Crystal record: IrAlO4 (Pmmm)

This crystal was built from IrGaO4 (I41md; itself a constructed crystal) by replacing Ga by Al, then rearranging the Al and Ir atoms into a pattern of space group Pmmm.

How was it computed?
Structure relaxed by r2SCAN in our DFT code. Relaxed separately: PBEsol (our DFT code).

Computing times, on virtual CPUs of a shared AMD EPYC server
Method | k-points | One run
r2SCAN (our DFT code) | 6×6×6 | 1.9 min on 4 CPUs
r2SCAN (VASP) | 6×6×6 | not given
PBEsol (our DFT code) | 6×6×6 | 2.3 min on 2 CPUs
r2SCAN-L (VASP) | 6×6×6 | not given
r2SCAN (our DFT code, second run) | 6×6×6 | 2.5 min on 2 CPUs
HSE06 (VASP) | 3×3×3 | not given
One run is the wall time to compute the 24-atom cell from scratch, at fixed geometry with those k-points, plus any analysis of its bands, orbitals and charges, which differs between methods.

r2SCAN tends to overstate a metal's moments. r2SCAN often misses the gap of magnetic compounds like this one. The spins were started parallel, and another order may lie lower.

Where are the atoms?
The crystal is orthorhombic, Pmmm (No. 47), with a = 6.026 Å, b = 6.253 Å, c = 6.264 Å. Its sites are O 4z (0.254, 0.306, 1/2), 4y (0.242, 0.196, 0), 2t (1/2, 1/2, 0.204), 2q (0, 0, 0.303), 2s (1/2, 0, 0.304), 2r (0, 1/2, 0.196); Al 1a (0, 0, 0), 1h (1/2, 1/2, 1/2), 2k (0.269, 1/2, 0); Ir 2j (0.246, 0, 1/2), 1b (1/2, 0, 0), 1g (0, 1/2, 1/2).

What is known of its stability?
At 0 K, PBEsol finds no imaginary vibration at the zone centre. In r2SCAN another ordering, of space group I41md, lies 57 meV/atom lower.

What does the calculation predict?
Property | Method and value
Formation energy (eV/atom) | r2SCAN gives −1.821, PBEsol gives −1.721
Spin moment per atom (μB) | r2SCAN gives 0.01, PBEsol gives 0.01
Volume per atom (Å³) | r2SCAN gives 9.83, PBEsol gives 9.82
Bulk modulus (GPa) | PBEsol gives 248

It has no band gap in r2SCAN, and the states at the Fermi level are mainly O p and Ir d. The hybrid HSE06 in our DFT code has no result, as its electronic state failed the program's own checks. The hybrid HSEsol in our DFT code has no result, as its electronic state failed the program's own checks.